Relaxed structures: I4/mcm CuAl2(211) on Pm-3m YB6(111)

3 cells of CuAl2(211) on 4 of YB6(111), with [1-31] along [1-21]; the film is strained by +4.8% and +0.1% in the plane and −2.1% along its normal. The learned potential PET-MAD placed the film on the substrate, for up to three pairs of terminations. DFT then relaxed up to 6 Å on each side of the interface, with the rest of the substrate held and the rest of the film rigid, and the same atoms of each slab alone.

The interface (60 Al, 120 B, 30 Cu and 20 Y atoms), relaxed in r2SCAN+rVV10:
230
Lattice="0 10.0083 0 -11.5566 0 0 0 0 35.84" pbc="T T F"
B -10.752 0.461 7.104
B -6.577 0.457 7.11
B -4.974 0.461 7.104
B -0.799 0.457 7.11
B -8.662 4.079 7.107
B -2.884 4.079 7.107
B -9.466 5.461 7.11
B -7.863 5.465 7.104
B -3.688 5.461 7.11
B -2.085 5.465 7.104
B -11.551 9.083 7.107
B -5.773 9.083 7.107
Y -5.788 3.337 7.693
Y -0.009 3.337 7.693
Y -8.677 8.341 7.693
Y -2.898 8.341 7.693
B -9.521 1.175 7.834
B -7.81 1.173 7.835
B -3.743 1.175 7.834
B -2.031 1.173 7.835
B -8.664 2.652 7.833
B -2.886 2.652 7.833
B -10.699 6.177 7.835
B -6.632 6.179 7.834
B -4.92 6.177 7.835
B -0.854 6.179 7.834
B -11.554 7.656 7.833
B -5.775 7.656 7.833
B -8.668 0.673 9.29
B -2.89 0.673 9.29
B -9.528 2.165 9.288
B -7.806 2.163 9.29
B -3.749 2.165 9.288
B -2.028 2.163 9.29
B -5.779 5.677 9.29
B -0.001 5.677 9.29
B -10.696 7.167 9.29
B -6.638 7.169 9.288
B -4.917 7.167 9.29
B -0.86 7.169 9.288
Y -11.555 0.001 9.787
Y -5.776 0.001 9.787
Y -8.665 5.005 9.787
Y -2.887 5.005 9.787
B -10.678 2.829 10.226
B -6.658 2.828 10.228
B -4.9 2.829 10.226
B -0.88 2.828 10.228
B -5.78 4.349 10.228
B -0.002 4.349 10.228
B -9.547 7.833 10.228
B -7.789 7.834 10.226
B -3.769 7.833 10.228
B -2.011 7.834 10.226
B -8.669 9.353 10.228
B -2.891 9.353 10.228
B -5.778 2.334 11.637
B 0.001 2.334 11.637
B -10.689 3.836 11.636
B -6.645 3.837 11.636
B -4.91 3.836 11.636
B -0.866 3.837 11.636
B -8.667 7.338 11.637
B -2.889 7.338 11.637
B -9.534 8.841 11.636
B -7.8 8.84 11.636
B -3.756 8.841 11.636
B -2.021 8.84 11.636
Y -8.667 1.668 12.091
Y -2.889 1.668 12.091
Y -5.778 6.672 12.091
Y 0 6.672 12.091
B -5.772 1.01 12.577
B -0.011 0.999 12.589
B -9.546 4.504 12.588
B -7.803 4.511 12.574
B -3.747 4.5 12.572
B -2.006 4.501 12.598
B -8.689 6.008 12.575
B -2.872 6.006 12.582
B -10.694 9.495 12.597
B -6.645 9.516 12.572
B -4.906 9.513 12.575
B -0.878 9.495 12.605
B -10.692 0.501 14.003
B -6.646 0.503 13.995
B -4.897 0.5 13.996
B -0.875 0.504 14.024
B -8.656 4 13.995
B -2.902 3.983 14.006
B -9.547 5.509 14.013
B -7.815 5.527 13.985
B -3.773 5.506 13.984
B -2.017 5.508 14.031
B -5.775 9.015 13.983
B -0.003 8.997 14.038
Y -5.812 3.31 14.705
Y -0.023 3.42 14.835
Y -2.889 8.309 14.848
B -9.537 1.161 14.95
B -8.645 2.668 14.945
B -6.685 6.22 14.932
B -4.944 6.18 14.902
B -5.778 7.707 14.945
Y -8.694 8.363 14.931
B -7.795 1.148 14.958
B -3.763 1.134 14.99
B -2.013 1.161 15.014
B -2.913 2.655 14.976
B -10.678 6.169 15.009
B -0.864 6.156 15.024
B -11.544 7.692 15.051
B -5.81 5.651 16.312
B -8.702 0.657 16.399
B -9.567 2.181 16.357
B -7.776 2.163 16.386
B -3.809 2.164 16.409
B -2.056 2.184 16.45
B -6.653 7.25 16.378
B -4.913 7.172 16.356
B -2.912 0.622 16.451
B -11.517 5.661 16.464
B -0.884 7.146 16.462
B -10.641 7.16 16.478
Y -5.733 0.053 16.648
Y -3.154 4.923 16.59
Y -0.032 0.187 16.707
Y -8.407 4.876 16.685
B -10.776 2.782 17.288
B -5.823 4.32 17.263
B -6.677 2.849 17.429
B -4.925 2.914 17.379
B -2.115 7.735 17.416
B -3.819 7.767 17.438
B -2.93 9.269 17.442
B -0.92 2.885 17.455
B -11.479 4.344 17.494
B -9.421 7.774 17.451
B -7.724 7.962 17.457
B -8.734 9.392 17.483
Cu -5.787 7.693 18.582
Cu -9.538 1.081 18.658
Cu -1.606 4.364 18.874
Al -5.6 1.82 19.184
Al -9.891 5.107 19.189
Al -1.573 8.896 19.153
Al -6.186 5.269 19.293
Al -3.514 6.399 19.306
Al -10.211 8.687 19.281
Al -7.408 9.609 19.341
Al -2.207 2.033 19.367
Al -11.154 2.84 19.442
Cu -4.047 3.864 19.437
Cu -8.129 6.972 19.36
Al -4.288 9.49 19.422
Al -8.09 2.972 19.476
Al -0.754 6.454 19.715
Cu -0.121 0.54 19.945
Cu -10.08 6.779 20.941
Cu -2.356 0.167 21.016
Cu -6.104 3.438 20.971
Al -5.903 7.676 21.081
Al -9.573 1.026 21.184
Al -2.08 4.353 21.258
Al -3.991 2.082 21.532
Al -7.841 5.432 21.504
Al -2.775 7.637 21.496
Al -6.644 0.976 21.575
Al -10.416 4.305 21.634
Al -0.161 8.695 21.665
Al -4.708 5.298 21.807
Al -8.522 8.553 21.755
Al -0.812 1.939 21.907
Cu -4.444 9.583 22.037
Cu -8.231 2.957 22.086
Cu -0.569 6.243 22.166
Cu -6.474 9.068 23.227
Cu -10.292 2.406 23.264
Cu -2.651 5.754 23.251
Al -2.349 0.046 23.504
Al -6.156 3.393 23.477
Al -10.016 6.72 23.481
Al -3.032 3.27 23.78
Al -6.885 6.606 23.78
Al -10.737 9.942 23.78
Al -8.154 1.062 23.853
Al -0.45 4.398 23.853
Al -4.302 7.734 23.853
Al -5.002 0.971 24.128
Al -8.855 4.307 24.128
Al -1.15 7.644 24.128
Cu -0.865 1.933 24.355
Cu -4.717 5.269 24.355
Cu -8.569 8.605 24.355
Cu -2.932 1.458 25.537
Cu -6.784 4.794 25.537
Cu -10.637 8.13 25.537
Al -10.364 2.41 25.784
Al -2.659 5.746 25.784
Al -6.511 9.082 25.784
Al -7.183 2.32 26.008
Al -11.035 5.656 26.008
Al -3.33 8.992 26.008
Al -0.718 0.084 26.074
Al -4.57 3.42 26.074
Al -8.422 6.756 26.074
Al -9.145 0.002 26.378
Al -1.441 3.338 26.378
Al -5.293 6.674 26.378
Cu -5.035 0.943 26.655
Cu -8.887 4.28 26.655
Cu -1.182 7.616 26.655
Cu -7.12 0.493 27.884
Cu -10.972 3.829 27.884
Cu -3.268 7.165 27.884
Al -3.072 1.641 28.111
Al -6.925 4.977 28.111
Al -10.777 8.313 28.111
Al -8.83 2.37 28.246
Al -1.125 5.706 28.246
Al -4.978 9.042 28.246
Al -11.535 1.376 28.38
Al -3.83 4.712 28.38
Al -7.682 8.048 28.38
Al -5.725 2.539 28.472
Al -9.577 5.875 28.472
Al -1.873 9.211 28.472
Cu -9.341 0.08 28.843
Cu -1.637 3.416 28.843
Cu -5.489 6.752 28.843

The strained slab of I4/mcm CuAl2(211) alone (60 Al and 30 Cu atoms), relaxed in r2SCAN+rVV10:
90
Lattice="0 10.0083 0 -11.5566 0 0 0 0 24" pbc="T T F"
Cu -9.684 1.04 6.978
Cu -1.98 4.375 6.978
Cu -5.832 7.711 6.978
Al -5.461 1.784 7.379
Al -9.313 5.122 7.378
Al -1.607 8.457 7.378
Al -11.384 3.063 7.458
Al -3.679 6.399 7.458
Al -7.532 9.736 7.459
Al -2.471 2.046 7.559
Al -6.324 5.383 7.559
Al -10.175 8.72 7.559
Al -8.112 2.704 7.664
Al -0.407 6.038 7.663
Al -4.258 9.374 7.663
Cu -0.293 0.594 7.931
Cu -4.146 3.929 7.931
Cu -7.997 7.267 7.931
Cu -2.348 0.124 9.126
Cu -6.201 3.46 9.126
Cu -10.053 6.797 9.126
Al -9.766 1.05 9.423
Al -2.062 4.386 9.423
Al -5.914 7.722 9.423
Al -6.654 0.972 9.745
Al -10.506 4.307 9.745
Al -2.801 7.643 9.745
Al -4.045 2.099 9.827
Al -7.898 5.436 9.826
Al -0.193 8.772 9.826
Al -0.856 1.966 10.031
Al -4.708 5.302 10.031
Al -8.561 8.639 10.032
Cu -8.294 2.943 10.241
Cu -0.59 6.279 10.24
Cu -4.442 9.615 10.24
Cu -10.336 2.453 11.468
Cu -2.631 5.789 11.468
Cu -6.483 9.125 11.468
Al -2.364 0.084 11.67
Al -6.216 3.42 11.67
Al -10.068 6.756 11.67
Al -8.185 1.099 12.039
Al -3.063 3.307 11.966
Al -0.48 4.435 12.039
Al -6.915 6.644 11.966
Al -4.333 7.772 12.039
Al -10.768 9.98 11.966
Al -5.033 1.009 12.315
Al -8.885 4.345 12.315
Al -1.181 7.681 12.315
Cu -0.895 1.97 12.541
Cu -4.748 5.306 12.541
Cu -8.6 8.643 12.541
Cu -2.963 1.495 13.723
Cu -6.815 4.832 13.723
Cu -10.667 8.168 13.723
Al -10.395 2.448 13.97
Al -2.69 5.784 13.97
Al -6.542 9.12 13.97
Al -7.213 2.358 14.195
Al -11.066 5.694 14.195
Al -3.361 9.03 14.195
Al -0.749 0.122 14.26
Al -4.601 3.458 14.26
Al -8.453 6.794 14.26
Al -9.176 0.04 14.565
Al -1.472 3.376 14.565
Al -5.324 6.712 14.565
Cu -5.065 0.981 14.842
Cu -8.918 4.317 14.842
Cu -1.213 7.653 14.842
Cu -7.151 0.53 16.071
Cu -11.003 3.867 16.071
Cu -3.298 7.203 16.071
Al -3.103 1.678 16.298
Al -6.956 5.014 16.298
Al -10.808 8.35 16.298
Al -8.861 2.408 16.433
Al -1.156 5.744 16.433
Al -5.008 9.08 16.433
Al -0.009 1.413 16.567
Al -3.861 4.749 16.567
Al -7.713 8.085 16.567
Al -5.756 2.576 16.659
Al -9.608 5.912 16.659
Al -1.904 9.248 16.659
Cu -9.372 0.117 17.03
Cu -1.667 3.453 17.03
Cu -5.52 6.789 17.03
